Relaxed crystal structures

Ni16Sn15AsO48 (R3), relaxed in r2SCAN+U:
{"group": "R3", "cell": {"a": 10.49, "c": 27.993}, "sites": [["Ni", "3a", 0, 0, 0], ["Ni", "3a", 0, 0, 0.1464], ["Ni", "3a", 0, 0, 0.4981], ["Ni", "3a", 0, 0, 0.6468], ["Ni", "9b", 0.0019, 0.5, 0.9996], ["Ni", "9b", 0.1657, 0.3335, 0.9798], ["Ni", "9b", 0.1665, 0.8329, 0.8329], ["Ni", "9b", 0.1668, 0.3341, 0.4803], ["Sn", "3a", 0, 0, 0.2499], ["Sn", "3a", 0, 0, 0.7499], ["Sn", "3a", 0, 0, 0.8966], ["Sn", "9b", 0.0003, 0.5012, 0.2502], ["Sn", "9b", 0.1661, 0.3336, 0.2295], ["Sn", "9b", 0.1659, 0.832, 0.7297], ["Sn", "9b", 0.167, 0.3377, 0.0836], ["As", "3a", 0, 0, 0.3952], ["O", "9b", 0.0004, 0.6495, 0.9481], ["O", "9b", 0.0001, 0.8491, 0.6987], ["O", "9b", 0.0015, 0.3503, 0.6986], ["O", "9b", 0.0021, 0.1521, 0.4484], ["O", "9b", 0.0016, 0.8507, 0.1985], ["O", "9b", 0.0155, 0.6808, 0.7806], ["O", "9b", 0.0158, 0.8319, 0.5322], ["O", "9b", 0.0165, 0.1828, 0.2807], ["O", "9b", 0.0171, 0.3334, 0.5322], ["O", "9b", 0.0182, 0.1829, 0.7811], ["O", "9b", 0.0191, 0.8307, 0.0319], ["O", "9b", 0.1511, 0.0025, 0.9482], ["O", "9b", 0.1653, 0.4827, 0.2812], ["O", "9b", 0.1652, 0.4828, 0.7807], ["O", "9b", 0.1672, 0.6828, 0.5324], ["O", "9b", 0.1695, 0.1534, 0.3656]]}

Ni16GaSn15O48 (R3), relaxed in r2SCAN+U:
{"group": "R3", "cell": {"a": 10.476, "c": 27.911}, "sites": [["Ni", "3a", 0, 0, 0], ["Ni", "3a", 0, 0, 0.1459], ["Ni", "3a", 0, 0, 0.4956], ["Ni", "3a", 0, 0, 0.6468], ["Ni", "9b", 0.003, 0.5026, 0.0002], ["Ni", "9b", 0.1664, 0.3339, 0.8327], ["Ni", "9b", 0.1666, 0.8329, 0.4799], ["Ni", "9b", 0.1676, 0.3355, 0.9805], ["Ga", "3a", 0, 0, 0.3934], ["Sn", "3a", 0, 0, 0.25], ["Sn", "3a", 0, 0, 0.7497], ["Sn", "3a", 0, 0, 0.8964], ["Sn", "9b", 0.0006, 0.4997, 0.2501], ["Sn", "9b", 0.1673, 0.3356, 0.7297], ["Sn", "9b", 0.1666, 0.8332, 0.2293], ["Sn", "9b", 0.1708, 0.8285, 0.0832], ["O", "9b", 0.0009, 0.3507, 0.1986], ["O", "9b", 0.0009, 0.8503, 0.1983], ["O", "9b", 0.0018, 0.8499, 0.6987], ["O", "9b", 0.0055, 0.1489, 0.4478], ["O", "9b", 0.0153, 0.8344, 0.5311], ["O", "9b", 0.0164, 0.334, 0.032], ["O", "9b", 0.0173, 0.1831, 0.2806], ["O", "9b", 0.0167, 0.1826, 0.7811], ["O", "9b", 0.0169, 0.6826, 0.2807], ["O", "9b", 0.0174, 0.6826, 0.7812], ["O", "9b", 0.0179, 0.8321, 0.0319], ["O", "9b", 0.1507, 0.0006, 0.9478], ["O", "9b", 0.1618, 0.4828, 0.7808], ["O", "9b", 0.1662, 0.4829, 0.281], ["O", "9b", 0.1675, 0.6843, 0.5318], ["O", "9b", 0.1743, 0.6834, 0.0324]]}

Ni16Sn15MoO48 (P1), relaxed in r2SCAN+U:
{"group": "P1", "cell": {"a": 11.124, "b": 10.496, "c": 10.506, "alpha": 60.13, "beta": 61.83, "gamma": 61.77}, "sites": [["Ni", "1a", 0.2204, 0.4265, 0.4265], ["Ni", "1a", 0.7184, 0.4293, 0.9284], ["Ni", "1a", 0.2785, 0.0748, 0.574], ["Ni", "1a", 0.7775, 0.0773, 0.0734], ["Ni", "1a", 0.2193, 0.4287, 0.9261], ["Ni", "1a", 0.72, 0.4287, 0.425], ["Ni", "1a", 0.2784, 0.0749, 0.0741], ["Ni", "1a", 0.7789, 0.0747, 0.5744], ["Ni", "1a", 0.2196, 0.9282, 0.426], ["Ni", "1a", 0.7194, 0.929, 0.9264], ["Ni", "1a", 0.2783, 0.5752, 0.5728], ["Ni", "1a", 0.7786, 0.5747, 0.0732], ["Ni", "1a", 0.2195, 0.9281, 0.9267], ["Ni", "1a", 0.719, 0.9298, 0.4258], ["Ni", "1a", 0.279, 0.5755, 0.0733], ["Ni", "1a", 0.7785, 0.5758, 0.5732], ["Mo", "1a", 0.5274, 0.3246, 0.3278], ["Sn", "1a", 0.0298, 0.3252, 0.3227], ["Sn", "1a", 0.968, 0.1791, 0.1764], ["Sn", "1a", 0.4676, 0.1811, 0.1764], ["Sn", "1a", 0.5295, 0.3258, 0.8226], ["Sn", "1a", 0.0293, 0.3251, 0.8228], ["Sn", "1a", 0.9682, 0.1789, 0.6764], ["Sn", "1a", 0.4668, 0.178, 0.6781], ["Sn", "1a", 0.5293, 0.8261, 0.322], ["Sn", "1a", 0.0293, 0.8253, 0.3231], ["Sn", "1a", 0.9684, 0.6791, 0.1766], ["Sn", "1a", 0.4714, 0.6765, 0.1751], ["Sn", "1a", 0.5299, 0.825, 0.8227], ["Sn", "1a", 0.0294, 0.8253, 0.8232], ["Sn", "1a", 0.9686, 0.6787, 0.6764], ["Sn", "1a", 0.4686, 0.6791, 0.6758], ["O", "1a", 0.3761, 0.3778, 0.2247], ["O", "1a", 0.8753, 0.3754, 0.7246], ["O", "1a", 0.1222, 0.1281, 0.775], ["O", "1a", 0.6219, 0.1351, 0.2733], ["O", "1a", 0.3757, 0.0286, 0.3722], ["O", "1a", 0.8748, 0.0281, 0.3737], ["O", "1a", 0.1229, 0.4766, 0.1265], ["O", "1a", 0.6252, 0.4758, 0.1268], ["O", "1a", 0.3748, 0.2241, 0.5276], ["O", "1a", 0.8757, 0.2272, 0.0246], ["O", "1a", 0.1225, 0.2764, 0.4745], ["O", "1a", 0.6216, 0.2779, 0.9748], ["O", "1a", 0.3758, 0.3758, 0.7237], ["O", "1a", 0.8759, 0.3753, 0.225], ["O", "1a", 0.1227, 0.1283, 0.2747], ["O", "1a", 0.6226, 0.1297, 0.773], ["O", "1a", 0.3752, 0.0265, 0.8743], ["O", "1a", 0.8748, 0.0279, 0.8728], ["O", "1a", 0.123, 0.4762, 0.6262], ["O", "1a", 0.6227, 0.4767, 0.6258], ["O", "1a", 0.3754, 0.2276, 0.0245], ["O", "1a", 0.875, 0.2268, 0.5247], ["O", "1a", 0.1226, 0.2768, 0.9745], ["O", "1a", 0.6181, 0.2831, 0.4699], ["O", "1a", 0.376, 0.8737, 0.2247], ["O", "1a", 0.8753, 0.8755, 0.7247], ["O", "1a", 0.1228, 0.6289, 0.7742], ["O", "1a", 0.6233, 0.6291, 0.2745], ["O", "1a", 0.3778, 0.524, 0.371], ["O", "1a", 0.8758, 0.5275, 0.373], ["O", "1a", 0.122, 0.9766, 0.127], ["O", "1a", 0.6221, 0.9784, 0.1266], ["O", "1a", 0.3756, 0.7271, 0.5243], ["O", "1a", 0.8756, 0.7274, 0.0249], ["O", "1a", 0.1229, 0.7764, 0.4744], ["O", "1a", 0.6233, 0.7779, 0.9733], ["O", "1a", 0.3756, 0.8752, 0.7249], ["O", "1a", 0.8746, 0.8762, 0.2253], ["O", "1a", 0.1227, 0.6286, 0.275], ["O", "1a", 0.623, 0.6288, 0.774], ["O", "1a", 0.3754, 0.5279, 0.8723], ["O", "1a", 0.8761, 0.5274, 0.8724], ["O", "1a", 0.1223, 0.9764, 0.6265], ["O", "1a", 0.6227, 0.9778, 0.6261], ["O", "1a", 0.3761, 0.7269, 0.0244], ["O", "1a", 0.875, 0.7279, 0.5248], ["O", "1a", 0.1223, 0.7772, 0.9748], ["O", "1a", 0.6221, 0.7781, 0.474]]}

Ni16MnSn15O48 (R3), relaxed in r2SCAN+U:
{"group": "R3", "cell": {"a": 10.474, "c": 27.93}, "sites": [["Ni", "3a", 0, 0, 0], ["Ni", "3a", 0, 0, 0.1465], ["Ni", "3a", 0, 0, 0.4993], ["Ni", "3a", 0, 0, 0.6475], ["Ni", "9b", 0.0005, 0.4995, 0.6468], ["Ni", "9b", 0.0019, 0.4998, 0.4996], ["Ni", "9b", 0.1656, 0.8317, 0.333], ["Ni", "9b", 0.1692, 0.8307, 0.4791], ["Mn", "3a", 0, 0, 0.7464], ["Sn", "3a", 0, 0, 0.25], ["Sn", "3a", 0, 0, 0.3964], ["Sn", "3a", 0, 0, 0.8961], ["Sn", "9b", 0.0011, 0.5007, 0.7499], ["Sn", "9b", 0.0071, 0.5031, 0.3968], ["Sn", "9b", 0.1664, 0.3335, 0.5832], ["Sn", "9b", 0.1662, 0.8324, 0.2293], ["O", "9b", 0.0012, 0.1508, 0.1984], ["O", "9b", 0.0022, 0.6519, 0.6987], ["O", "9b", 0.0131, 0.1839, 0.0323], ["O", "9b", 0.0145, 0.8479, 0.7789], ["O", "9b", 0.0162, 0.1841, 0.5317], ["O", "9b", 0.0168, 0.3343, 0.7813], ["O", "9b", 0.0172, 0.6833, 0.5315], ["O", "9b", 0.0167, 0.8338, 0.2808], ["O", "9b", 0.0185, 0.3353, 0.2814], ["O", "9b", 0.1466, 0.0043, 0.7001], ["O", "9b", 0.1504, 0.1496, 0.9477], ["O", "9b", 0.1514, 0.1513, 0.4474], ["O", "9b", 0.1638, 0.685, 0.7813], ["O", "9b", 0.1651, 0.6821, 0.281], ["O", "9b", 0.1673, 0.4839, 0.0319], ["O", "9b", 0.1671, 0.4838, 0.5322]]}

Ni16Sn15SiO48 (R3), relaxed in r2SCAN+U:
{"group": "R3", "cell": {"a": 10.456, "c": 27.915}, "sites": [["Ni", "3a", 0, 0, 0], ["Ni", "3a", 0, 0, 0.1462], ["Ni", "3a", 0, 0, 0.4989], ["Ni", "3a", 0, 0, 0.647], ["Ni", "9b", 0.0005, 0.4992, 0.6466], ["Ni", "9b", 0.0011, 0.4986, 0.4996], ["Ni", "9b", 0.1661, 0.8305, 0.3331], ["Ni", "9b", 0.1703, 0.8292, 0.4784], ["Sn", "3a", 0, 0, 0.2498], ["Sn", "3a", 0, 0, 0.3961], ["Sn", "3a", 0, 0, 0.8959], ["Sn", "9b", 0.0017, 0.501, 0.7496], ["Sn", "9b", 0.0105, 0.5046, 0.3966], ["Sn", "9b", 0.1662, 0.3337, 0.5828], ["Sn", "9b", 0.1659, 0.8318, 0.229], ["Si", "3a", 0, 0, 0.7459], ["O", "9b", 0.0004, 0.8483, 0.4471], ["O", "9b", 0.0018, 0.1509, 0.198], ["O", "9b", 0.0025, 0.6523, 0.6985], ["O", "9b", 0.0119, 0.184, 0.0322], ["O", "9b", 0.0127, 0.8576, 0.7764], ["O", "9b", 0.0163, 0.1843, 0.5313], ["O", "9b", 0.0169, 0.3342, 0.7812], ["O", "9b", 0.0165, 0.8335, 0.2806], ["O", "9b", 0.0178, 0.6829, 0.5309], ["O", "9b", 0.019, 0.3356, 0.2812], ["O", "9b", 0.1413, 0.0051, 0.7011], ["O", "9b", 0.1504, 0.1497, 0.9474], ["O", "9b", 0.163, 0.6863, 0.7812], ["O", "9b", 0.1648, 0.6817, 0.2806], ["O", "9b", 0.1667, 0.4837, 0.0317], ["O", "9b", 0.167, 0.4841, 0.5318]]}

Ni16Sn15GeO48 (R3), relaxed in r2SCAN+U:
{"group": "R3", "cell": {"a": 10.476, "c": 27.937}, "sites": [["Ni", "3a", 0, 0, 0], ["Ni", "3a", 0, 0, 0.1464], ["Ni", "3a", 0, 0, 0.4993], ["Ni", "3a", 0, 0, 0.6472], ["Ni", "9b", 0.0003, 0.4995, 0.6467], ["Ni", "9b", 0.0012, 0.4994, 0.4996], ["Ni", "9b", 0.166, 0.8315, 0.3331], ["Ni", "9b", 0.1687, 0.3378, 0.4792], ["Sn", "3a", 0, 0, 0.2499], ["Sn", "3a", 0, 0, 0.3963], ["Sn", "3a", 0, 0, 0.8962], ["Sn", "9b", 0.0011, 0.5007, 0.7498], ["Sn", "9b", 0.0068, 0.5028, 0.3966], ["Sn", "9b", 0.1664, 0.3335, 0.5832], ["Sn", "9b", 0.1661, 0.8324, 0.2293], ["Ge", "3a", 0, 0, 0.7477], ["O", "9b", 0.0015, 0.1509, 0.1983], ["O", "9b", 0.0022, 0.6518, 0.6986], ["O", "9b", 0.0134, 0.1839, 0.0323], ["O", "9b", 0.0146, 0.8486, 0.7787], ["O", "9b", 0.0161, 0.1841, 0.5317], ["O", "9b", 0.0169, 0.3345, 0.7812], ["O", "9b", 0.0172, 0.6833, 0.5314], ["O", "9b", 0.0167, 0.8339, 0.2808], ["O", "9b", 0.0184, 0.3352, 0.2813], ["O", "9b", 0.1451, 0.0031, 0.7001], ["O", "9b", 0.1505, 0.1496, 0.9477], ["O", "9b", 0.1513, 0.1512, 0.4474], ["O", "9b", 0.1637, 0.6852, 0.7812], ["O", "9b", 0.165, 0.682, 0.2809], ["O", "9b", 0.1673, 0.4838, 0.0319], ["O", "9b", 0.1672, 0.484, 0.5321]]}

Ni16Sn15WO48 (R3), relaxed in r2SCAN+U:
{"group": "R3", "cell": {"a": 10.508, "c": 27.972}, "sites": [["Ni", "3a", 0, 0, 0], ["Ni", "3a", 0, 0, 0.1464], ["Ni", "3a", 0, 0, 0.4994], ["Ni", "3a", 0, 0, 0.6464], ["Ni", "9b", 0.001, 0.5012, 0.4998], ["Ni", "9b", 0.1667, 0.3334, 0.3328], ["Ni", "9b", 0.167, 0.334, 0.4798], ["Ni", "9b", 0.1666, 0.8332, 0.9798], ["Sn", "3a", 0, 0, 0.2498], ["Sn", "3a", 0, 0, 0.3962], ["Sn", "3a", 0, 0, 0.7497], ["Sn", "9b", 0.0001, 0.4998, 0.3963], ["Sn", "9b", 0.1667, 0.3334, 0.2294], ["Sn", "9b", 0.1669, 0.334, 0.5828], ["Sn", "9b", 0.1665, 0.8332, 0.0832], ["W", "3a", 0, 0, 0.8977], ["O", "9b", 0.0003, 0.1494, 0.9472], ["O", "9b", 0.001, 0.3505, 0.1985], ["O", "9b", 0.0014, 0.3508, 0.6984], ["O", "9b", 0.0013, 0.8504, 0.1985], ["O", "9b", 0.0014, 0.8506, 0.6984], ["O", "9b", 0.0156, 0.8319, 0.0317], ["O", "9b", 0.0161, 0.8317, 0.5317], ["O", "9b", 0.017, 0.1825, 0.7807], ["O", "9b", 0.0173, 0.1827, 0.2808], ["O", "9b", 0.0165, 0.682, 0.2806], ["O", "9b", 0.0171, 0.6828, 0.7808], ["O", "9b", 0.1508, 0.0013, 0.4475], ["O", "9b", 0.1649, 0.4826, 0.2807], ["O", "9b", 0.1653, 0.4829, 0.7808], ["O", "9b", 0.1678, 0.6837, 0.0318], ["O", "9b", 0.1704, 0.6823, 0.5317]]}

Ni16Sn15PO48 (R3), relaxed in r2SCAN+U:
{"group": "R3", "cell": {"a": 10.48, "c": 27.945}, "sites": [["Ni", "3a", 0, 0, 0], ["Ni", "3a", 0, 0, 0.1463], ["Ni", "3a", 0, 0, 0.4987], ["Ni", "3a", 0, 0, 0.6453], ["Ni", "9b", 0.0014, 0.5036, 0.6458], ["Ni", "9b", 0.0027, 0.4983, 0.1441], ["Ni", "9b", 0.0069, 0.5016, 0.4996], ["Ni", "9b", 0.1656, 0.3339, 0.3317], ["Sn", "3a", 0, 0, 0.2493], ["Sn", "3a", 0, 0, 0.3945], ["Sn", "3a", 0, 0, 0.7494], ["Sn", "9b", 0.001, 0.4993, 0.3953], ["Sn", "9b", 0.0012, 0.5027, 0.7498], ["Sn", "9b", 0.1668, 0.8326, 0.2284], ["Sn", "9b", 0.1699, 0.342, 0.5821], ["P", "3a", 0, 0, 0.901], ["O", "9b", 0.0002, 0.3514, 0.1972], ["O", "9b", 0.0003, 0.8504, 0.6977], ["O", "9b", 0.0023, 0.3532, 0.697], ["O", "9b", 0.0031, 0.1363, 0.9442], ["O", "9b", 0.0033, 0.6502, 0.4478], ["O", "9b", 0.0151, 0.1824, 0.7802], ["O", "9b", 0.0149, 0.8314, 0.0313], ["O", "9b", 0.0159, 0.1835, 0.28], ["O", "9b", 0.016, 0.6806, 0.2797], ["O", "9b", 0.0208, 0.8284, 0.5303], ["O", "9b", 0.1442, 0.1351, 0.8715], ["O", "9b", 0.1506, 0.003, 0.4471], ["O", "9b", 0.1528, 0.151, 0.198], ["O", "9b", 0.1622, 0.4825, 0.2794], ["O", "9b", 0.1655, 0.4819, 0.7806], ["O", "9b", 0.1654, 0.6827, 0.0312]]}

Ni16AlSn15O48 (R3), relaxed in r2SCAN+U:
{"group": "R3", "cell": {"a": 10.463, "c": 27.884}, "sites": [["Ni", "3a", 0, 0, 0], ["Ni", "3a", 0, 0, 0.1457], ["Ni", "3a", 0, 0, 0.495], ["Ni", "3a", 0, 0, 0.6469], ["Ni", "9b", 0.0004, 0.5007, 0.1463], ["Ni", "9b", 0.0054, 0.5043, 0.0005], ["Ni", "9b", 0.1663, 0.3338, 0.8327], ["Ni", "9b", 0.1683, 0.3367, 0.9805], ["Al", "3a", 0, 0, 0.3956], ["Sn", "3a", 0, 0, 0.25], ["Sn", "3a", 0, 0, 0.7497], ["Sn", "3a", 0, 0, 0.8965], ["Sn", "9b", 0.0004, 0.4993, 0.2502], ["Sn", "9b", 0.1668, 0.3338, 0.2293], ["Sn", "9b", 0.1668, 0.3354, 0.7297], ["Sn", "9b", 0.1709, 0.8272, 0.0828], ["O", "9b", 0.0014, 0.3513, 0.1983], ["O", "9b", 0.0014, 0.8492, 0.6987], ["O", "9b", 0.001, 0.8502, 0.1982], ["O", "9b", 0.0058, 0.1445, 0.4472], ["O", "9b", 0.0144, 0.8364, 0.5306], ["O", "9b", 0.0172, 0.1832, 0.2805], ["O", "9b", 0.0165, 0.1825, 0.7811], ["O", "9b", 0.0169, 0.3347, 0.0321], ["O", "9b", 0.0172, 0.6829, 0.2805], ["O", "9b", 0.0173, 0.6825, 0.7811], ["O", "9b", 0.018, 0.8309, 0.0317], ["O", "9b", 0.1507, 0.0002, 0.9479], ["O", "9b", 0.1607, 0.4828, 0.7806], ["O", "9b", 0.166, 0.4828, 0.281], ["O", "9b", 0.1671, 0.6843, 0.532], ["O", "9b", 0.1686, 0.1527, 0.3668]]}

Ni16Sn15GeO48 (R3), relaxed in HSE06:
{"group": "R3", "cell": {"a": 10.45, "c": 27.929}, "sites": [["Ni", "3a", 0, 0, 0], ["Ni", "3a", 0, 0, 0.1468], ["Ni", "3a", 0, 0, 0.4992], ["Ni", "3a", 0, 0, 0.6474], ["Ni", "9b", 0.0011, 0.5018, 0.147], ["Ni", "9b", 0.0044, 0.5019, 0.0006], ["Ni", "9b", 0.1661, 0.3336, 0.8331], ["Ni", "9b", 0.1659, 0.3343, 0.9804], ["Sn", "3a", 0, 0, 0.2503], ["Sn", "3a", 0, 0, 0.7502], ["Sn", "3a", 0, 0, 0.8968], ["Sn", "9b", 0.0002, 0.4997, 0.8969], ["Sn", "9b", 0.0004, 0.501, 0.2504], ["Sn", "9b", 0.167, 0.8326, 0.7303], ["Sn", "9b", 0.1695, 0.3401, 0.0832], ["Ge", "3a", 0, 0, 0.3991], ["O", "9b", 0.0002, 0.65, 0.9484], ["O", "9b", 0.0006, 0.849, 0.6993], ["O", "9b", 0.0013, 0.8505, 0.1991], ["O", "9b", 0.0015, 0.3504, 0.6988], ["O", "9b", 0.0022, 0.3518, 0.1988], ["O", "9b", 0.0026, 0.145, 0.4464], ["O", "9b", 0.0151, 0.8313, 0.5325], ["O", "9b", 0.0165, 0.1824, 0.281], ["O", "9b", 0.0168, 0.1825, 0.7812], ["O", "9b", 0.0171, 0.6812, 0.7812], ["O", "9b", 0.0182, 0.83, 0.0322], ["O", "9b", 0.1512, 0.0019, 0.9482], ["O", "9b", 0.1624, 0.4826, 0.7809], ["O", "9b", 0.165, 0.4825, 0.2815], ["O", "9b", 0.1658, 0.1515, 0.3682], ["O", "9b", 0.1676, 0.6834, 0.5326]]}
